Relaxed point defects in LiAlMg2Te4 (I-42m)

Each is one defect in a periodic cell, named by the atoms that it adds and removes. Nearby atoms may have rearranged, and its site needn't be the most stable one. Unless it was free, the lattice is the bulk crystal's, which may come from another functional.

Sb in place of one Te atom (Al6Li6Mg12SbTe23, charge +1), relaxed in r2SCAN+rVV10:
48
Lattice="-9.6175 3.2058 -6.1497 -3.2058 9.6175 6.1497 3.2058 9.6175 -6.1497" pbc="T T T"
Mg -6.399 9.643 -9.294
Te -8.027 7.981 -7.798
Te -4.866 11.269 -7.642
Te -7.903 14.358 -7.634
Al -6.56 6.24 -6.615
Li -3.062 9.778 -6.24
Al -6.38 12.824 -6.167
Al 0.081 12.826 -6.016
Te -7.954 11.22 -4.809
Te 1.482 7.952 -4.673
Te -4.832 14.345 -4.712
Te -7.968 17.727 -4.732
Te -1.491 11.281 -4.608
Sb -7.474 5.331 -4.354
Te -5.399 7.408 -4.44
Mg -9.625 12.78 -3.247
Mg -6.36 16.085 -3.201
Mg -3.191 12.841 -3.063
Mg -6.259 3.191 -2.958
Mg -3.198 6.25 -3.023
Mg -9.613 6.556 -2.963
Mg -6.546 9.633 -3.047
Mg -0.002 9.594 -3.007
Te -8.024 14.442 -1.702
Te -4.757 11.114 -1.55
Te -1.729 8.035 -1.507
Te -1.67 14.524 -1.462
Te -4.778 17.579 -1.463
Te -1.6 1.725 -1.41
Te -11.094 11.261 -1.431
Te -4.683 4.718 -1.285
Te -8.08 8.15 -1.311
Li -0.044 6.368 -0.068
Li -6.452 12.785 -0.119
Li 0.008 12.824 -0.057
Li -0.156 19.09 -0.117
Li -6.381 6.439 0.048
Al -3.252 9.587 -0.036
Al -3.238 16.026 -0.013
Al -9.609 9.712 0.083
Te -1.686 11.151 1.364
Te -4.831 14.458 1.356
Te -1.632 4.82 1.548
Te -4.746 8.103 1.517
Te -8.004 11.205 1.511
Mg -3.265 12.802 2.932
Mg -3.185 6.484 3.144
Mg -6.375 9.653 3.145

Sb in place of one Te atom (Al6Li6Mg12SbTe23, charge +3), relaxed in r2SCAN+rVV10:
48
Lattice="-9.6175 3.2058 -6.1497 -3.2058 9.6175 6.1497 3.2058 9.6175 -6.1497" pbc="T T T"
Mg -6.385 9.672 -9.285
Mg -6.668 16.476 -8.28
Mg -2.709 12.297 -8.081
Te -8.01 8.046 -7.777
Te -7.933 14.241 -7.559
Te -4.956 11.051 -7.336
Al -6.657 6.188 -6.564
Li -9.586 16.069 -6.192
Al -6.414 12.778 -6.008
Li -3.473 9.188 -5.859
Sb -8.573 4.231 -5.817
Al 0.299 12.848 -5.802
Te 1.518 7.969 -4.701
Te -8.044 11.221 -4.702
Te -1.469 11.297 -4.712
Te -4.809 14.394 -4.722
Te -7.882 17.824 -4.74
Te -5.386 7.43 -4.567
Mg -9.531 13.016 -3.292
Mg -3.253 6.32 -3.189
Mg -6.425 9.6 -3.187
Mg -6.255 16.184 -3.16
Mg -0.027 9.59 -3.076
Mg -3.097 12.919 -3.095
Te -7.968 14.573 -1.693
Te -1.75 8.035 -1.575
Te -4.71 11.165 -1.647
Te -1.555 14.656 -1.5
Te -4.667 17.728 -1.439
Te -1.277 1.752 -1.287
Te -11.036 11.565 -1.317
Te -4.375 4.774 -1.156
Li -1.152 18.034 -1.175
Te -7.94 8.457 -1.132
Li -6.433 12.805 -0.249
Li -0.013 6.469 -0.143
Al -3.186 9.68 -0.14
Al -3.23 16.039 0.022
Li -6.289 6.472 0.098
Al -9.525 9.945 0.308
Te -1.681 11.238 1.316
Te -4.849 14.45 1.272
Te -4.637 8.227 1.554
Te -1.255 4.753 1.704
Te -8.081 11.612 1.73
Mg -3.08 6.428 2.937
Mg -3.161 12.967 2.856
Mg -6.43 9.756 2.985

Sb in place of one Te atom (Al6Li6Mg12SbTe23, charge +2, atomic moments summing to 0.5 μB), loosely relaxed in r2SCAN+rVV10:
48
Lattice="-9.6175 3.2058 -6.1497 -3.2058 9.6175 6.1497 3.2058 9.6175 -6.1497" pbc="T T T"
Mg -6.41 9.635 -9.34
Mg -3.035 12.713 -8.909
Mg -6.502 16.201 -8.926
Te -8.054 7.996 -7.828
Te -4.912 11.21 -7.601
Te -7.929 14.301 -7.603
Al -6.498 6.313 -6.709
Li -3.035 9.777 -6.228
Al -6.39 12.798 -6.12
Al 0.09 12.809 -6.017
Li -3.17 16.055 -6.041
Te -7.974 11.195 -4.793
Te 1.47 7.955 -4.686
Te -4.831 14.328 -4.707
Te -7.963 17.713 -4.747
Te -1.493 11.295 -4.607
Te -5.379 7.417 -4.474
Sb -7.399 5.385 -4.398
Mg -9.646 12.777 -3.256
Mg -6.343 16.089 -3.211
Mg -3.146 6.233 -3.027
Mg -0.024 9.578 -3.028
Mg -6.544 9.662 -3.027
Mg -3.182 12.848 -3.048
Te -8.012 14.428 -1.728
Te -1.736 8.035 -1.507
Te -4.748 11.115 -1.55
Te -1.65 14.53 -1.474
Te -4.781 17.592 -1.478
Te -1.612 1.736 -1.439
Te -11.102 11.253 -1.446
Te -4.669 4.763 -1.264
Te -8.036 8.153 -1.279
Li -0.209 19.052 -0.172
Li -0.043 6.388 -0.088
Li -6.436 12.79 -0.14
Li -0.006 12.83 -0.056
Al -3.256 9.586 -0.034
Al -3.23 16.035 -0.043
Al -9.635 9.717 0.076
Te -1.683 11.149 1.35
Te -4.825 14.459 1.318
Te -1.567 4.782 1.533
Te -4.746 8.116 1.532
Te -8.063 11.279 1.494
Mg -3.273 12.794 2.896
Mg -3.171 6.472 3.123
Mg -6.403 9.681 3.13

Sb in place of one Te atom (Al12Li12Mg24SbTe47, charge -1), relaxed in r2SCAN+rVV10:
96
Lattice="-9.6175 -9.6175 -6.1497 9.6175 -9.6175 -6.1497 6.4116 -6.4116 12.2994" pbc="T T T"
Sb 1.582 -17.651 -10.874
Mg 0.058 -16.095 -9.275
Te 1.558 -20.786 -7.583
Te -1.552 -17.671 -7.576
Te -4.872 -14.355 -7.607
Te 1.521 -14.357 -7.617
Li 3.201 -16.035 -6.175
Al 0.011 -12.818 -6.156
Li 3.217 -22.442 -6.129
Li -3.211 -16.01 -6.128
Al -6.403 -12.797 -6.141
Al 6.407 -12.821 -6.147
Li 3.214 -9.616 -6.146
Te 4.894 -20.777 -4.675
Te 1.546 -17.703 -4.683
Te 4.864 -14.37 -4.688
Te -1.529 -14.349 -4.673
Te -4.866 -11.29 -4.66
Te 1.538 -11.27 -4.674
Te 7.946 -11.282 -4.696
Te -1.547 -7.945 -4.677
Te 4.881 -7.946 -4.683
Mg 3.219 -19.237 -3.073
Mg 0.013 -16.026 -3.08
Mg 6.415 -16.029 -3.079
Mg -3.204 -12.813 -3.071
Mg 3.21 -12.819 -3.078
Mg 9.629 -12.784 -3.068
Mg -6.476 -9.556 -3.127
Mg -0.005 -9.607 -3.068
Mg 6.446 -9.596 -3.066
Mg -3.246 -6.398 -3.083
Mg 3.218 -6.402 -3.076
Te 1.67 -20.895 -1.458
Te -1.657 -17.558 -1.461
Te 4.757 -17.568 -1.457
Te -4.736 -14.485 -1.456
Te 1.673 -14.485 -1.458
Te 8.081 -14.479 -1.479
Te -1.658 -11.156 -1.451
Te 4.754 -11.146 -1.473
Te -4.738 -8.096 -1.468
Te 1.671 -8.064 -1.465
Te -1.673 -4.745 -1.469
Al 3.229 -22.428 0.009
Li 6.42 -19.259 0.003
Li 0.006 -19.229 0.008
Al -3.197 -16.021 0.016
Al 3.215 -16.031 0.007
Al 9.609 -16.027 -0.002
Li 0.007 -12.821 0.015
Li 6.423 -12.812 -0.003
Al -3.204 -9.601 0.004
Al 3.211 -9.611 -0.004
Al 9.618 -9.618 -0.017
Li 0.002 -6.396 0.001
Te 4.735 -20.894 1.491
Te 1.662 -17.552 1.474
Te 8.082 -17.572 1.469
Te -1.663 -14.485 1.482
Te 4.759 -14.481 1.459
Te 11.15 -14.494 1.464
Te 8.085 -11.153 1.478
Te 1.681 -11.145 1.465
Te -1.65 -8.068 1.467
Te 4.738 -8.069 1.476
Te 1.665 -4.727 1.467
Mg 9.628 -19.277 3.061
Mg 3.207 -19.228 3.078
Mg 0.022 -15.999 3.116
Mg 6.411 -16.036 3.076
Mg 12.816 -16.03 3.075
Mg -3.178 -12.801 3.118
Mg 3.204 -12.828 3.082
Mg 9.625 -12.82 3.082
Mg 0.002 -9.616 3.085
Mg 6.419 -9.61 3.077
Mg 3.201 -6.389 3.079
Te 4.864 -17.681 4.7
Te 11.275 -17.701 4.677
Te 7.952 -14.365 4.686
Te 14.341 -14.357 4.662
Te 1.554 -14.325 4.679
Te -1.508 -11.262 4.678
Te 4.88 -11.277 4.68
Te 1.547 -7.936 4.685
Li 3.207 -9.614 6.147
Li 3.177 -16.015 6.152
Al -0.084 -12.898 6.231
Al 6.406 -12.827 6.15
Te 1.548 -11.278 7.585
Te 7.951 -11.287 7.609
Te 4.875 -7.952 7.615
Mg 6.415 -9.621 9.228
Te 8.083 -8.092 10.814
Li 6.397 -6.415 12.266

Sb in place of one Te atom (Al12Li12Mg24SbTe47, atomic moments summing to 0.4 μB), relaxed in r2SCAN+rVV10:
96
Lattice="-9.6175 -9.6175 -6.1497 9.6175 -9.6175 -6.1497 6.4116 -6.4116 12.2994" pbc="T T T"
Sb 1.783 -17.457 -10.701
Mg -0.119 -16.021 -9.25
Te 1.51 -14.377 -7.65
Li 3.194 -16.045 -6.199
Al 0.002 -12.833 -6.163
Al 6.393 -12.834 -6.157
Al -6.389 -12.839 -6.133
Li 9.559 -9.679 -6.08
Te 4.87 -20.779 -4.685
Te 1.543 -17.7 -4.7
Te -1.522 -14.381 -4.691
Te 4.856 -14.382 -4.708
Te -4.807 -11.335 -4.696
Te 1.546 -11.292 -4.701
Te -1.531 -7.945 -4.679
Te 4.867 -7.945 -4.69
Te 7.916 -11.314 -4.649
Mg 3.205 -19.231 -3.084
Mg 0.013 -16.041 -3.079
Mg 6.407 -16.027 -3.085
Mg -3.167 -12.859 -3.055
Mg 3.203 -12.833 -3.091
Mg 9.611 -12.841 -3.054
Mg -6.401 -9.741 -3.1
Mg 0.005 -9.627 -3.086
Mg 6.383 -9.613 -3.061
Mg -3.212 -6.418 -3.074
Mg 3.198 -6.412 -3.079
Te -1.662 -17.568 -1.463
Te 4.743 -17.564 -1.474
Te 1.664 -14.488 -1.47
Te 8.076 -14.506 -1.455
Te -1.653 -11.162 -1.46
Te 4.73 -11.166 -1.469
Te -4.756 -8.115 -1.5
Te 1.663 -8.077 -1.473
Te 4.741 -4.756 -1.475
Te -1.667 -4.74 -1.464
Te 4.784 -23.957 -1.405
Te 11.147 -11.202 -1.435
Te 8.034 -8.089 -1.439
Al 3.187 -22.408 0.01
Li 6.419 -19.226 -0.013
Al 3.209 -16.021 -0.004
Al 9.629 -16.035 0.013
Li 0.008 -12.825 0.007
Li 6.417 -12.818 -0.012
Al -3.212 -9.625 -0.011
Al 3.202 -9.613 -0.006
Al 9.613 -9.622 -0.006
Li 0.001 -6.406 -0.006
Li 6.394 -6.406 0.018
Te -1.68 -8.065 1.44
Te 4.697 -20.839 1.455
Te 1.651 -17.552 1.456
Te 8.081 -17.566 1.468
Te -1.671 -14.484 1.468
Te 4.763 -14.486 1.45
Te 11.168 -14.499 1.493
Te 8.074 -11.157 1.465
Te 1.67 -11.146 1.459
Te 4.737 -8.08 1.471
Te 1.665 -4.743 1.472
Mg 3.237 -12.801 3.049
Mg 0.005 -9.589 3.049
Mg 3.176 -19.196 3.093
Mg 9.615 -19.245 3.067
Mg 0.015 -15.999 3.077
Mg 6.419 -16.022 3.074
Mg 12.852 -16.013 3.117
Mg -3.193 -12.804 3.078
Mg 9.609 -12.826 3.072
Mg 6.415 -9.613 3.077
Mg 3.207 -6.411 3.084
Te 1.581 -14.341 4.647
Te -1.524 -11.246 4.649
Te -1.517 -17.651 4.742
Te 4.878 -17.685 4.687
Te 11.28 -17.694 4.679
Te 7.947 -14.35 4.696
Te 4.875 -11.267 4.693
Te 11.271 -11.28 4.665
Te 1.548 -7.953 4.691
Te 4.876 -4.878 4.695
Li 3.214 -16.013 6.143
Li 9.617 -16.027 6.145
Al 0.021 -12.803 6.098
Al 6.41 -12.806 6.162
Li 3.222 -9.6 6.171
Li 9.616 -9.618 6.15
Al 6.416 -6.417 6.159
Li 3.212 -3.227 6.171
Te 1.553 -11.277 7.613
Te 7.95 -11.265 7.634
Te 4.889 -7.94 7.649
Mg 6.431 -9.592 9.267
